Relaxed structures from a DFT study of B2H6 adsorbed on 4H-SiC(0001), with one H on each top Si atom

They can include metastable forms and reference structures, such as a clean host or a free molecule. Learned potentials proposed many of the starting structures, and made any amorphous part.

A slab (B2C48H30Si48), relaxed in r2SCAN+rVV10 with the first 36 atoms held:
128
Lattice="10.6518 0 0 -5.3259 9.2248 0 0 0 32" pbc="T T F"
H 0 0 5
H 5.326 0 5
H 2.663 1.537 5
H 7.989 1.537 5
H 0 3.075 5
H 5.326 3.075 5
H -2.663 4.612 5
H 2.663 4.612 5
H 0 6.15 5
H 5.326 6.15 5
H -2.663 7.687 5
H 2.663 7.687 5
C 0 0 6.098
C 5.326 0 6.098
C 2.663 1.537 6.098
C 7.989 1.537 6.098
C 0 3.075 6.098
C 5.326 3.075 6.098
C -2.663 4.612 6.098
C 2.663 4.612 6.098
C 0 6.15 6.098
C 5.326 6.15 6.098
C -2.663 7.687 6.098
C 2.663 7.687 6.098
Si 3.551 0 6.729
Si 8.877 0 6.729
Si 0.888 1.537 6.729
Si 6.213 1.537 6.729
Si -1.775 3.075 6.729
Si 3.551 3.075 6.729
Si 0.888 4.612 6.729
Si 6.213 4.612 6.729
Si -1.775 6.15 6.729
Si 3.551 6.15 6.729
Si -4.438 7.687 6.729
Si 0.888 7.687 6.729
C 3.551 0 8.617
C 8.877 0 8.617
C 0.888 1.537 8.617
C 6.214 1.537 8.617
C -1.775 3.075 8.617
C 3.551 3.075 8.617
C 0.888 4.612 8.617
C 6.214 4.612 8.617
C -1.775 6.15 8.617
C 3.551 6.15 8.617
C -4.438 7.687 8.617
C 0.888 7.687 8.617
Si 0 0 9.246
Si 5.326 0 9.246
Si 2.663 1.537 9.246
Si 7.989 1.538 9.246
Si 0 3.075 9.246
Si 5.326 3.075 9.246
Si -2.663 4.612 9.246
Si 2.663 4.612 9.246
Si 0 6.15 9.246
Si 5.326 6.15 9.246
Si -2.663 7.687 9.246
Si 2.663 7.687 9.246
C 0 0 11.13
C 5.326 0 11.129
C 2.663 1.537 11.129
C 7.989 1.538 11.129
C 0 3.075 11.129
C 5.326 3.075 11.129
C -2.663 4.612 11.129
C 2.663 4.612 11.129
C 0 6.149 11.129
C 5.326 6.15 11.13
C -2.663 7.687 11.129
C 2.664 7.687 11.129
Si 1.776 0 11.764
Si 7.102 0 11.763
Si -0.887 1.537 11.764
Si 4.438 1.538 11.763
Si 1.776 3.075 11.764
Si 7.102 3.075 11.764
Si -0.888 4.612 11.763
Si 4.439 4.612 11.765
Si -3.551 6.149 11.764
Si 1.776 6.149 11.763
Si -0.888 7.687 11.763
Si 4.439 7.687 11.765
C 1.776 0 13.655
C 7.102 0 13.655
C -0.887 1.537 13.657
C 4.438 1.538 13.655
C 1.776 3.075 13.656
C 7.102 3.075 13.656
C -0.888 4.612 13.655
C 4.439 4.612 13.657
C -3.55 6.149 13.656
C 1.776 6.149 13.655
C -0.887 7.687 13.656
C 4.438 7.687 13.657
Si 0.001 0 14.274
Si 5.327 0.001 14.268
Si 2.663 1.537 14.274
Si 7.989 1.538 14.274
Si 0 3.075 14.274
Si 5.326 3.075 14.274
Si -2.663 4.612 14.274
Si 2.663 4.612 14.274
Si 0.001 6.149 14.268
Si 5.327 6.149 14.274
Si -2.664 7.687 14.272
Si 2.663 7.687 14.273
H 0.002 0 15.764
H 5.331 0.006 15.759
H 2.665 1.536 15.764
H 7.988 1.535 15.764
H 0 3.077 15.764
H 5.326 3.072 15.764
H -2.661 4.614 15.764
H 2.662 4.614 15.764
H 0.004 6.144 15.759
H 5.328 6.149 15.764
H -2.664 7.687 15.762
H 2.657 7.687 15.764
H -0.594 7.686 17.562
H -1.917 6.275 18.2
H -1.841 9.175 18.174
B -0.907 6.826 18.502
B -0.862 8.577 18.488
H 0.07 6.222 18.807
H 0.145 9.135 18.785
H -1.166 7.717 19.435

A slab (B2C48H30Si48), relaxed in r2SCAN+rVV10 with the first 36 atoms held:
128
Lattice="10.6518 0 0 -5.3259 9.2248 0 0 0 32" pbc="T T F"
H 0 0 5
H 5.326 0 5
H 2.663 1.537 5
H 7.989 1.537 5
H 0 3.075 5
H 5.326 3.075 5
H -2.663 4.612 5
H 2.663 4.612 5
H 0 6.15 5
H 5.326 6.15 5
H -2.663 7.687 5
H 2.663 7.687 5
C 0 0 6.098
C 5.326 0 6.098
C 2.663 1.537 6.098
C 7.989 1.537 6.098
C 0 3.075 6.098
C 5.326 3.075 6.098
C -2.663 4.612 6.098
C 2.663 4.612 6.098
C 0 6.15 6.098
C 5.326 6.15 6.098
C -2.663 7.687 6.098
C 2.663 7.687 6.098
Si 3.551 0 6.729
Si 8.877 0 6.729
Si 0.888 1.537 6.729
Si 6.213 1.537 6.729
Si -1.775 3.075 6.729
Si 3.551 3.075 6.729
Si 0.888 4.612 6.729
Si 6.213 4.612 6.729
Si -1.775 6.15 6.729
Si 3.551 6.15 6.729
Si -4.438 7.687 6.729
Si 0.888 7.687 6.729
C 3.551 0 8.617
C 8.877 0 8.617
C 0.888 1.537 8.617
C 6.214 1.537 8.617
C -1.775 3.075 8.617
C 3.551 3.075 8.617
C 0.888 4.612 8.617
C 6.214 4.612 8.617
C -1.775 6.15 8.617
C 3.551 6.15 8.617
C -4.438 7.687 8.617
C 0.888 7.687 8.617
Si 0 0 9.246
Si 5.326 0 9.246
Si 2.663 1.537 9.246
Si 7.989 1.537 9.246
Si 0 3.075 9.246
Si 5.326 3.075 9.246
Si -2.663 4.612 9.245
Si 2.663 4.612 9.246
Si 0 6.15 9.246
Si 5.326 6.15 9.246
Si -2.663 7.687 9.246
Si 2.663 7.687 9.246
C 0 0 11.13
C 5.326 0 11.129
C 2.663 1.537 11.13
C 7.989 1.537 11.129
C 0 3.075 11.129
C 5.326 3.075 11.129
C -2.663 4.612 11.129
C 2.663 4.612 11.129
C 0 6.15 11.129
C 5.326 6.15 11.129
C -2.663 7.687 11.129
C 2.663 7.687 11.129
Si 1.776 0 11.765
Si 7.101 0 11.764
Si -0.887 1.537 11.764
Si 4.438 1.537 11.764
Si 1.776 3.075 11.764
Si 7.101 3.074 11.763
Si -0.887 4.612 11.763
Si 4.439 4.612 11.764
Si 1.776 6.15 11.763
Si -3.551 6.15 11.763
Si -0.888 7.688 11.763
Si 4.438 7.687 11.764
C 1.776 0 13.657
C 7.101 0 13.657
C -0.887 1.537 13.656
C 4.439 1.537 13.657
C 1.776 3.075 13.656
C 7.101 3.074 13.655
C -0.887 4.612 13.656
C 4.438 4.612 13.657
C 1.776 6.15 13.655
C -3.551 6.15 13.655
C -0.888 7.688 13.655
C 4.438 7.687 13.657
Si 0 0 14.274
Si 5.326 0 14.274
Si 2.663 1.538 14.274
Si 7.989 1.537 14.274
Si 0.001 3.074 14.273
Si 5.326 3.075 14.274
Si 2.663 4.612 14.274
Si 7.988 4.612 14.267
Si 5.326 6.15 14.274
Si 0.001 6.151 14.267
Si -2.662 7.687 14.273
Si 2.663 7.687 14.274
H -0.001 0.001 15.764
H 2.663 1.539 15.764
H 7.989 1.539 15.764
H 0.001 3.073 15.762
H 5.328 3.075 15.764
H 2.661 4.613 15.764
H 7.982 4.613 15.758
H 5.328 6.149 15.764
H 0.004 6.157 15.758
H -2.66 7.682 15.764
H 2.661 7.685 15.764
H -0.001 9.222 15.764
H -1.039 4.906 17.557
H -1.669 3.08 18.197
H 0.854 4.511 18.191
B -1.661 4.231 18.495
B -0.137 5.095 18.491
H -2.657 4.811 18.787
H -0.121 6.248 18.781
H -0.763 4.427 19.435

A slab (B2C48H30Si48), relaxed in r2SCAN+rVV10 with the first 36 atoms held:
128
Lattice="10.6518 0 0 -5.3259 9.2248 0 0 0 32" pbc="T T F"
H 0 0 5
H 5.326 0 5
H 2.663 1.537 5
H 7.989 1.537 5
H 0 3.075 5
H 5.326 3.075 5
H -2.663 4.612 5
H 2.663 4.612 5
H 0 6.15 5
H 5.326 6.15 5
H -2.663 7.687 5
H 2.663 7.687 5
C 0 0 6.098
C 5.326 0 6.098
C 2.663 1.537 6.098
C 7.989 1.537 6.098
C 0 3.075 6.098
C 5.326 3.075 6.098
C -2.663 4.612 6.098
C 2.663 4.612 6.098
C 0 6.15 6.098
C 5.326 6.15 6.098
C -2.663 7.687 6.098
C 2.663 7.687 6.098
Si 3.551 0 6.729
Si 8.877 0 6.729
Si 0.888 1.537 6.729
Si 6.213 1.537 6.729
Si -1.775 3.075 6.729
Si 3.551 3.075 6.729
Si 0.888 4.612 6.729
Si 6.213 4.612 6.729
Si -1.775 6.15 6.729
Si 3.551 6.15 6.729
Si -4.438 7.687 6.729
Si 0.888 7.687 6.729
C 3.551 0 8.617
C 8.877 0 8.617
C 0.888 1.537 8.617
C 6.214 1.537 8.617
C -1.775 3.075 8.617
C 3.551 3.075 8.617
C 0.888 4.612 8.617
C 6.214 4.612 8.617
C -1.775 6.15 8.617
C 3.551 6.15 8.617
C -4.438 7.687 8.617
C 0.888 7.687 8.617
Si 0 0 9.246
Si 5.326 0 9.246
Si 2.663 1.537 9.246
Si 7.989 1.537 9.245
Si 0 3.075 9.246
Si 5.326 3.075 9.246
Si -2.663 4.612 9.245
Si 2.663 4.612 9.246
Si 0 6.15 9.246
Si 5.326 6.15 9.246
Si -2.663 7.687 9.246
Si 2.663 7.687 9.246
C 0 0 11.129
C 5.326 0 11.129
C 2.663 1.537 11.13
C 7.989 1.537 11.129
C 0 3.075 11.129
C 5.326 3.075 11.129
C -2.663 4.612 11.129
C 2.663 4.612 11.13
C 0 6.15 11.129
C 5.326 6.15 11.13
C -2.663 7.687 11.13
C 2.663 7.687 11.13
Si 1.776 0 11.765
Si 7.101 -0.001 11.763
Si -0.887 1.537 11.763
Si 4.438 1.537 11.764
Si 1.776 3.075 11.764
Si 7.101 3.075 11.762
Si -0.887 4.612 11.763
Si 4.438 4.612 11.765
Si 1.776 6.15 11.764
Si -3.551 6.15 11.764
Si -0.887 7.687 11.764
Si 4.438 7.687 11.765
C 1.775 0 13.657
C 7.101 -0.001 13.655
C -0.887 1.537 13.655
C 4.438 1.538 13.657
C 1.776 3.075 13.656
C 7.101 3.075 13.654
C -0.887 4.613 13.655
C 4.439 4.612 13.657
C 1.776 6.15 13.657
C -3.551 6.15 13.655
C -0.887 7.687 13.657
C 4.439 7.687 13.657
Si 0 0 14.274
Si 5.326 0 14.274
Si 2.663 1.537 14.274
Si 7.989 1.537 14.267
Si 0 3.075 14.271
Si 5.326 3.075 14.273
Si -2.663 4.613 14.268
Si 2.663 4.612 14.274
Si 0 6.15 14.274
Si 5.326 6.15 14.274
Si -2.663 7.687 14.274
Si 2.663 7.687 14.274
H -0.003 0.004 15.765
H 5.328 0 15.764
H 2.662 1.538 15.765
H 7.988 1.535 15.758
H 0 3.076 15.761
H 5.332 3.075 15.764
H 2.662 4.612 15.764
H 7.987 4.613 15.759
H -0.001 6.148 15.764
H 5.328 6.149 15.764
H -2.663 7.685 15.765
H 2.663 7.689 15.764
H 8.664 2.998 17.573
H -1.092 4.702 18.238
H -0.492 1.867 18.364
B -1.97 3.94 18.488
B 9.045 2.228 18.565
H 7.568 4.308 18.68
H 8.17 1.459 18.807
H -1.597 3.168 19.485
